Relaxed structures from a DFT study of cyclo[CCCH2CH2CHCCH2CH] adsorbed on Ir(211)

They can include metastable forms and reference structures, such as a clean host or a free molecule. Learned potentials proposed many of the starting structures, and made any amorphous part.

A slab (C8H8Ir72), relaxed in rev-vdW-DF2 with the first 36 atoms held:
88
Lattice="10.5678 0 0 -2.1136 10.3543 0 0 0 25" pbc="T T F"
Ir 9.511 0.863 6
Ir 7.397 2.589 6
Ir 5.284 4.314 6
Ir 3.17 6.04 6
Ir 1.057 7.766 6
Ir -1.057 9.492 6
Ir 3.523 0 6.788
Ir 1.409 1.726 6.788
Ir -0.705 3.451 6.788
Ir 7.75 5.177 6.788
Ir 5.636 6.903 6.788
Ir 3.523 8.629 6.788
Ir 5.988 0.863 7.575
Ir 3.875 2.589 7.575
Ir 1.761 4.314 7.575
Ir -0.352 6.04 7.575
Ir 8.102 7.766 7.575
Ir 5.988 9.492 7.575
Ir 0 0 8.363
Ir 8.454 1.726 8.363
Ir 6.341 3.451 8.363
Ir 4.227 5.177 8.363
Ir 2.114 6.903 8.363
Ir 0 8.629 8.363
Ir 2.466 0.863 9.151
Ir 0.352 2.589 9.151
Ir 8.806 4.314 9.151
Ir 6.693 6.04 9.151
Ir 4.579 7.766 9.151
Ir 2.466 9.492 9.151
Ir 7.045 0 9.938
Ir 4.932 1.726 9.938
Ir 2.818 3.451 9.938
Ir 0.705 5.177 9.938
Ir -1.409 6.903 9.938
Ir 7.045 8.629 9.938
Ir 9.501 0.843 10.71
Ir 7.383 2.575 10.72
Ir 5.272 4.3 10.721
Ir 3.156 6.024 10.726
Ir 1.044 7.746 10.722
Ir -1.072 9.474 10.72
Ir 1.394 1.72 11.455
Ir 9.847 3.421 11.463
Ir 7.741 5.163 11.454
Ir 5.608 6.884 11.466
Ir 3.493 8.615 11.484
Ir 1.39 10.332 11.485
Ir 5.998 9.502 12.249
Ir 5.993 0.859 12.272
Ir 3.891 2.588 12.284
Ir 1.788 4.313 12.264
Ir -0.337 6.033 12.259
Ir 8.096 7.771 12.26
Ir 10.557 0.009 13.133
Ir 8.458 1.72 13.125
Ir 6.361 3.468 13.109
Ir 4.227 5.181 13.15
Ir 2.117 6.901 13.142
Ir -0.012 8.594 13.13
Ir 2.391 0.782 13.793
Ir 0.337 2.584 13.773
Ir 8.802 4.317 13.784
Ir 6.696 6.031 13.785
Ir 4.578 7.768 13.786
Ir 2.422 9.451 13.899
Ir 0.664 5.092 14.51
Ir 9.109 6.833 14.502
Ir 6.99 8.567 14.505
Ir 5.011 1.803 14.631
Ir 2.741 3.367 14.612
Ir 4.934 10.28 14.579
C 3.252 0.713 15.6
C 1.811 9.809 15.984
C 3.407 2.065 16.053
C 6.077 0.662 16.183
H 7.095 2.57 16.213
H 1.15 8.974 16.256
C 6.157 2.065 16.469
C 3.035 10.023 16.878
H 3.562 9.066 17.013
H 5.454 3.872 17.317
C 3.819 2.455 17.464
C 5.325 2.795 17.513
H 3.234 3.327 17.792
H 4.857 0.019 17.885
H 3.564 1.631 18.15
H 5.73 2.609 18.526

A slab (C8H8Ir72), relaxed in rev-vdW-DF2 with the first 36 atoms held:
88
Lattice="10.5678 0 0 -2.1136 10.3543 0 0 0 25" pbc="T T F"
Ir 9.511 0.863 6
Ir 7.397 2.589 6
Ir 5.284 4.314 6
Ir 3.17 6.04 6
Ir 1.057 7.766 6
Ir -1.057 9.492 6
Ir 3.523 0 6.788
Ir 1.409 1.726 6.788
Ir -0.705 3.451 6.788
Ir 7.75 5.177 6.788
Ir 5.636 6.903 6.788
Ir 3.523 8.629 6.788
Ir 5.988 0.863 7.575
Ir 3.875 2.589 7.575
Ir 1.761 4.314 7.575
Ir -0.352 6.04 7.575
Ir 8.102 7.766 7.575
Ir 5.988 9.492 7.575
Ir 0 0 8.363
Ir 8.454 1.726 8.363
Ir 6.341 3.451 8.363
Ir 4.227 5.177 8.363
Ir 2.114 6.903 8.363
Ir 0 8.629 8.363
Ir 2.466 0.863 9.151
Ir 0.352 2.589 9.151
Ir 8.806 4.314 9.151
Ir 6.693 6.04 9.151
Ir 4.579 7.766 9.151
Ir 2.466 9.492 9.151
Ir 7.045 0 9.938
Ir 4.932 1.726 9.938
Ir 2.818 3.451 9.938
Ir 0.705 5.177 9.938
Ir -1.409 6.903 9.938
Ir 7.045 8.629 9.938
Ir 9.491 0.849 10.709
Ir 7.388 2.577 10.713
Ir 5.281 4.3 10.714
Ir 3.158 6.014 10.704
Ir 1.044 7.752 10.694
Ir -1.078 9.488 10.686
Ir 1.399 1.692 11.485
Ir 9.849 3.429 11.468
Ir 7.739 5.157 11.461
Ir 5.624 6.877 11.463
Ir 3.501 8.606 11.468
Ir 1.394 10.338 11.484
Ir 5.987 0.86 12.256
Ir 3.875 2.581 12.26
Ir 1.753 4.324 12.28
Ir -0.365 6.042 12.268
Ir 8.104 7.777 12.264
Ir 5.993 9.508 12.258
Ir 2.174 6.865 13.034
Ir 10.545 0.004 13.072
Ir 4.238 5.149 13.145
Ir -0.004 8.622 13.05
Ir 8.461 1.73 13.157
Ir 6.348 3.445 13.172
Ir 0.353 2.584 13.791
Ir 8.814 4.288 13.779
Ir 6.663 6.006 13.767
Ir 4.599 7.751 13.786
Ir 2.428 0.812 13.945
Ir 2.434 9.396 13.891
Ir 4.892 1.648 14.505
Ir 2.755 3.389 14.511
Ir 4.862 10.261 14.504
Ir 0.736 5.289 14.561
Ir -1.399 6.895 14.606
Ir 7.011 8.59 14.557
C 0.769 8.537 14.988
C 0.518 7.169 15.539
C 0.163 9.763 15.638
C 8.454 8.431 15.981
H 0.351 0.175 16.276
H 0.861 10.251 16.338
C -1.201 9.587 16.368
C 8.535 7.152 16.651
H 7.603 6.6 16.804
C 0.498 7.073 17.069
H 1.188 6.277 17.396
H -0.971 9.476 17.447
H 0.9 8.012 17.485
C -0.919 6.777 17.616
H -1.02 5.699 17.812
H -1.061 7.286 18.587
